Relaxed structures: C2/m SrBi2O4(100) on P42/nmc HfO2(001)

3 cells of SrBi2O4(100) on 6 of HfO2(001), with [011] along [100]; the film is strained by +1.3% and −4.2% in the plane and +1.2% along its normal. The learned potential PET-MAD placed the film on the substrate, for up to three pairs of terminations. DFT then relaxed up to 6 Å on each side of the interface, with the rest of the substrate held and the rest of the film rigid, and the same atoms of each slab alone.

The interface (24 Bi, 42 Hf, 132 O and 12 Sr atoms), relaxed in r2SCAN+rVV10:
210
Lattice="7.1284 0 0 0 10.6927 0 0 0 50.4" pbc="T T F"
O 1.755 0.008 7.043
O 5.319 0.008 7.043
O 1.755 3.572 7.043
O 5.319 3.572 7.043
O 1.755 7.136 7.043
O 5.319 7.136 7.043
Hf 1.76 1.789 7.987
Hf 5.324 1.789 7.987
Hf 1.76 5.354 7.987
Hf 5.324 5.354 7.987
Hf 1.76 8.918 7.987
Hf 5.324 8.918 7.987
O 3.543 1.791 8.921
O 7.107 1.791 8.921
O 3.543 5.355 8.921
O 7.107 5.355 8.921
O 3.543 8.92 8.921
O 7.107 8.92 8.921
O 1.761 0.007 9.652
O 5.325 0.007 9.652
O 1.761 3.571 9.652
O 5.325 3.571 9.652
O 1.761 7.135 9.652
O 5.325 7.135 9.652
Hf 3.541 0.001 10.625
Hf 7.105 0.001 10.625
Hf 3.541 3.565 10.625
Hf 7.105 3.565 10.625
Hf 3.541 7.129 10.625
Hf 7.105 7.129 10.625
O 3.56 1.783 11.624
O 7.124 1.783 11.624
O 3.56 5.347 11.624
O 7.124 5.347 11.624
O 3.56 8.911 11.624
O 7.124 8.911 11.624
O 1.784 0 12.222
O 5.348 0 12.222
O 1.784 3.564 12.222
O 5.348 3.564 12.222
O 1.784 7.129 12.222
O 5.348 7.129 12.222
Hf 1.782 1.782 13.235
Hf 5.346 1.782 13.235
Hf 1.782 5.346 13.235
Hf 5.346 5.346 13.235
Hf 1.782 8.911 13.235
Hf 5.346 8.911 13.235
O 0 1.782 14.274
O 3.564 1.782 14.274
O 0 5.346 14.274
O 3.564 5.346 14.274
O 0 8.911 14.274
O 3.564 8.911 14.274
O 1.782 0 14.773
O 5.346 0 14.773
O 1.782 3.564 14.773
O 5.346 3.564 14.773
O 1.782 7.128 14.773
O 5.346 7.128 14.773
Hf 0 0 15.811
Hf 3.564 0 15.811
Hf 0 3.564 15.811
Hf 3.564 3.564 15.811
Hf 0 7.128 15.811
Hf 3.564 7.128 15.811
O 0 1.782 16.85
O 3.564 1.782 16.85
O 0 5.346 16.85
O 3.564 5.346 16.85
O 0 8.911 16.85
O 3.564 8.911 16.85
O 1.782 0 17.349
O 5.346 0 17.349
O 1.782 3.564 17.349
O 5.346 3.564 17.349
O 1.782 7.128 17.349
O 5.346 7.128 17.349
Hf 1.782 1.782 18.388
Hf 5.346 1.782 18.388
Hf 1.782 5.346 18.388
Hf 5.346 5.346 18.388
Hf 1.782 8.911 18.388
Hf 5.346 8.911 18.388
O 3.565 9.041 19.348
O 0.014 1.827 19.402
O 3.564 1.794 19.396
O 3.564 5.291 19.393
O 7.125 5.432 19.415
O 7.122 8.853 19.442
O 1.833 7.145 19.919
O 5.374 0.032 19.971
O 1.734 3.621 20.013
O 5.369 3.57 19.974
O 5.274 7.132 20.049
O 1.717 10.664 19.997
Hf 3.578 3.512 20.913
Hf 0.044 7.108 20.91
Hf 3.569 10.679 20.91
Hf 0.004 3.562 21.07
Hf 3.522 7.059 21.061
Hf 7.126 10.608 21.07
O 3.069 1.767 21.851
O 3.42 5.238 21.935
O 3.521 8.914 21.856
O 6.943 1.741 21.989
O 6.858 5.402 22.011
O 6.793 8.8 22.044
O 1.567 7.123 22.521
O 5.048 0.088 22.613
O 5.069 3.423 22.628
O 1.362 3.601 22.845
O 1.43 10.573 22.775
O 4.824 7.052 22.987
Hf 1.787 1.738 23.527
Hf 5.429 1.738 23.641
Hf 4.712 5.184 23.635
Hf 4.813 8.961 23.564
Hf 1.122 5.488 23.77
Hf 1.165 8.733 23.801
O 3.569 1.759 24.525
O 3.092 9.08 24.542
O 3.001 5.087 24.634
O 0.025 1.702 24.659
O 6.438 4.996 24.654
O 6.476 9.237 24.663
O 1.063 7.121 25.049
Bi 2.669 6.832 26.828
Bi 7.084 3.326 26.86
Bi 4.518 10.513 26.866
O 5.324 1.942 27.144
Bi 6.154 6.614 27.31
O 0.906 5.636 27.365
O 2.497 8.939 27.413
Bi 3.564 3.193 27.453
O 5.448 4.606 27.508
O 2.867 0.996 27.553
Bi 1.077 10.524 27.553
O 0.617 2.722 28.726
O 5.293 10.003 28.688
O 3.116 6.469 28.846
O 6.286 6.816 29.322
O 3.773 3.146 29.453
O 1.229 10.308 29.53
Sr 5.698 1.709 29.995
Sr 1.033 5.322 29.987
Sr 3.229 8.833 29.979
Sr 1.986 1.815 30.633
Sr 4.462 5.379 30.55
Sr 6.644 8.938 30.657
O 3.926 0.351 31.183
O 6.352 3.927 31.178
O 1.495 7.523 31.195
O 7.092 0.588 31.764
O 2.34 4.152 31.764
O 4.716 7.716 31.764
Bi 4.035 0.373 33.201
Bi 6.411 3.937 33.201
Bi 1.658 7.501 33.201
O 2.253 1.593 33.379
O 4.654 2.548 33.398
O 4.629 5.158 33.379
O 7.03 6.112 33.398
O 7.005 8.722 33.379
O 2.277 9.677 33.398
Bi 0.527 0.183 33.688
Bi 2.904 3.748 33.688
Bi 5.28 7.312 33.688
Bi 5.44 1.954 36.593
Bi 0.688 5.519 36.593
Bi 3.064 9.083 36.593
O 3.713 0.546 36.902
O 3.688 3.153 36.881
O 6.09 4.11 36.902
O 6.064 6.718 36.881
O 1.337 7.675 36.902
O 1.312 10.282 36.881
Bi 1.931 1.761 37.077
Bi 4.307 5.326 37.077
Bi 6.683 8.89 37.077
O 6.002 1.548 38.515
O 1.25 5.112 38.515
O 3.626 8.676 38.515
O 2.054 1.747 39.092
O 4.43 5.311 39.092
O 6.806 8.875 39.092
Sr 3.989 0.327 39.68
Sr 6.365 3.892 39.68
Sr 1.613 7.456 39.68
Sr 0.268 0.408 40.28
Sr 2.645 3.973 40.28
Sr 5.021 7.537 40.28
O 4.587 2.546 40.852
O 6.963 6.111 40.852
O 2.211 9.675 40.852
O 0.609 2.77 41.464
O 2.985 6.334 41.464
O 5.361 9.898 41.464
Bi 4.716 2.534 42.862
Bi 7.092 6.098 42.862
Bi 2.34 9.662 42.862
O 0.556 0.194 43.026
O 2.954 1.147 43.002
O 2.932 3.758 43.026
O 5.33 4.711 43.002
O 5.308 7.323 43.026
O 0.577 8.275 43.002
Bi 1.218 2.341 43.357
Bi 3.594 5.905 43.357
Bi 5.97 9.469 43.357

The strained slab of C2/m SrBi2O4(100) alone (24 Bi, 48 O and 12 Sr atoms), relaxed in r2SCAN+rVV10:
84
Lattice="7.1284 0 0 0 10.6927 0 0 0 30.24" pbc="T T F"
Bi 7.089 3.366 6.888
Bi 2.336 6.93 6.888
Bi 4.712 10.495 6.889
O 2.99 0.991 7.276
O 5.394 1.94 7.252
O 5.366 4.555 7.275
O 0.642 5.505 7.251
O 0.614 8.119 7.275
O 3.018 9.069 7.252
Bi 3.601 3.167 7.425
Bi 5.978 6.732 7.424
Bi 1.225 10.296 7.425
O 0.614 2.915 8.762
O 2.99 6.479 8.762
O 5.367 10.044 8.762
O 3.748 3.149 9.428
O 6.125 6.713 9.427
O 1.372 10.278 9.428
Sr 5.69 1.717 9.97
Sr 0.938 5.281 9.97
Sr 3.313 8.845 9.97
Sr 1.973 1.8 10.589
Sr 4.349 5.364 10.589
Sr 6.725 8.928 10.589
O 3.911 0.372 11.168
O 6.287 3.937 11.168
O 1.534 7.501 11.168
O 7.083 0.587 11.744
O 2.331 4.151 11.744
O 4.707 7.716 11.744
Bi 4.025 0.372 13.181
Bi 6.402 3.936 13.181
Bi 1.649 7.5 13.181
O 2.244 1.593 13.36
O 4.644 2.547 13.378
O 4.62 5.157 13.36
O 7.021 6.112 13.378
O 6.996 8.721 13.36
O 2.268 9.676 13.378
Bi 0.518 0.183 13.668
Bi 2.894 3.747 13.668
Bi 5.271 7.311 13.668
Bi 5.431 1.954 16.573
Bi 0.678 5.518 16.573
Bi 3.055 9.082 16.573
O 3.704 0.545 16.883
O 3.679 3.153 16.861
O 6.08 4.109 16.883
O 6.055 6.717 16.861
O 1.328 7.674 16.883
O 1.302 10.281 16.861
Bi 1.921 1.761 17.057
Bi 4.298 5.325 17.057
Bi 6.674 8.889 17.057
O 5.993 1.547 18.495
O 1.241 5.112 18.495
O 3.617 8.676 18.495
O 2.045 1.746 19.072
O 4.421 5.31 19.072
O 6.797 8.874 19.072
Sr 3.98 0.327 19.66
Sr 6.356 3.891 19.66
Sr 1.604 7.455 19.66
Sr 0.259 0.408 20.26
Sr 2.635 3.972 20.26
Sr 5.011 7.536 20.26
O 4.578 2.546 20.832
O 6.954 6.11 20.832
O 2.201 9.674 20.832
O 0.6 2.769 21.444
O 2.976 6.333 21.444
O 5.352 9.898 21.444
Bi 4.707 2.533 22.842
Bi 7.083 6.097 22.842
Bi 2.331 9.662 22.842
O 0.546 0.193 23.006
O 2.944 1.146 22.982
O 2.922 3.758 23.006
O 5.321 4.71 22.982
O 5.299 7.322 23.006
O 0.568 8.274 22.982
Bi 1.209 2.34 23.337
Bi 3.585 5.904 23.337
Bi 5.961 9.469 23.337
